Relaxed structures: Hf4Pd

Films of Hf4Pd with (110) faces were cut to different thicknesses. Each has the bulk's composition, and bare surfaces. The in-plane lattice was held at the bulk's, and all atoms relaxed.

Hf4Pd (I4/mmm), relaxed in PBEsol (Quantum ESPRESSO):
{"group": "I4/mmm", "cell": {"a": 3.192, "c": 19.575}, "sites": [["Hf", "4e", 0, 0, 0.1937], ["Hf", "4e", 0, 0, 0.4115], ["Pd", "2a", 0, 0, 0]]}

The (110) surface of Hf4Pd (I4/mmm), 4.5 Å film, relaxed in r2SCAN (VASP):
10
Lattice="4.5272 0 0 -2.2636 10.0251 0 0 0 15.2558" pbc="T T F"
Hf 0 1.741 6.562
Hf 2.264 8.284 6.562
Pd 2.264 0 6.686
Hf 2.264 3.904 6.689
Hf 0 6.121 6.689
Pd 0 0 8.57
Hf 0 3.904 8.567
Hf 2.264 6.121 8.567
Hf 2.264 1.741 8.694
Hf 0 8.284 8.694

The (110) surface of Hf4Pd (I4/mmm), 4.5 Å film, relaxed in PBEsol (Quantum ESPRESSO):
10
Lattice="4.5148 0 0 -2.2574 9.7882 0 0 0 15.2558" pbc="T T F"
Hf 0 1.702 6.545
Hf 2.257 8.086 6.545
Pd 2.257 0 6.674
Hf 2.257 3.809 6.689
Hf 0 5.979 6.689
Pd 0 0 8.582
Hf 0 3.809 8.567
Hf 2.257 5.979 8.567
Hf 2.257 1.702 8.711
Hf 0 8.086 8.711

The (110) surface of Hf4Pd (I4/mmm), 6.8 Å film, relaxed in r2SCAN (VASP):
15
Lattice="4.5272 0 0 -2.2636 10.0251 0 0 0 17.5116" pbc="T T F"
Pd 2.264 0 6.569
Hf 0 1.677 6.565
Hf 2.264 8.348 6.565
Hf 2.264 3.921 6.725
Hf 0 6.104 6.725
Pd 0 0 8.756
Hf 2.264 1.773 8.756
Hf 0 3.862 8.756
Hf 2.264 6.163 8.756
Hf 0 8.252 8.756
Hf 2.264 3.921 10.787
Hf 0 6.104 10.787
Pd 2.264 0 10.943
Hf 0 1.677 10.947
Hf 2.264 8.348 10.947

The (110) surface of Hf4Pd (I4/mmm), 6.8 Å film, relaxed in PBEsol (Quantum ESPRESSO):
15
Lattice="4.5148 0 0 -2.2574 9.7882 0 0 0 17.5116" pbc="T T F"
Pd 2.257 0 6.542
Hf 0 1.646 6.529
Hf 2.257 8.142 6.529
Hf 2.257 3.833 6.73
Hf 0 5.956 6.73
Pd 0 0 8.756
Hf 2.257 1.708 8.756
Hf 0 3.744 8.756
Hf 2.257 6.044 8.756
Hf 0 8.08 8.756
Hf 2.257 3.833 10.782
Hf 0 5.956 10.782
Pd 2.257 0 10.97
Hf 0 1.646 10.983
Hf 2.257 8.142 10.983

The (110) surface of Hf4Pd (I4/mmm), 9.0 Å film, relaxed in r2SCAN (VASP):
20
Lattice="4.5272 0 0 -2.2636 10.0251 0 0 0 19.7675" pbc="T T F"
Pd 2.264 0 6.634
Hf 0 1.653 6.559
Hf 2.264 3.898 6.61
Hf 0 6.128 6.61
Hf 2.264 8.372 6.559
Hf 0 3.868 8.596
Hf 2.264 6.158 8.596
Pd 0 0 8.706
Hf 2.264 1.844 8.756
Hf 0 8.181 8.756
Hf 0 1.844 11.011
Hf 2.264 8.181 11.011
Pd 2.264 0 11.062
Hf 2.264 3.868 11.171
Hf 0 6.158 11.171
Pd 0 0 13.134
Hf 2.264 1.653 13.208
Hf 0 3.898 13.157
Hf 2.264 6.128 13.157
Hf 0 8.372 13.208

The (110) surface of Hf4Pd (I4/mmm), 9.0 Å film, relaxed in PBEsol (Quantum ESPRESSO):
20
Lattice="4.5148 0 0 -2.2574 9.7882 0 0 0 19.7675" pbc="T T F"
Hf 0 1.639 6.536
Hf 2.257 8.149 6.536
Pd 2.257 0 6.587
Hf 2.257 3.818 6.646
Hf 0 5.97 6.646
Pd 0 0 8.695
Hf 0 3.778 8.653
Hf 2.257 6.011 8.653
Hf 2.257 1.769 8.75
Hf 0 8.019 8.75
Hf 0 1.769 11.017
Hf 2.257 8.019 11.017
Pd 2.257 0 11.073
Hf 2.257 3.778 11.115
Hf 0 6.011 11.115
Hf 0 3.818 13.122
Hf 2.257 5.97 13.122
Pd 0 0 13.181
Hf 2.257 1.639 13.232
Hf 0 8.149 13.232
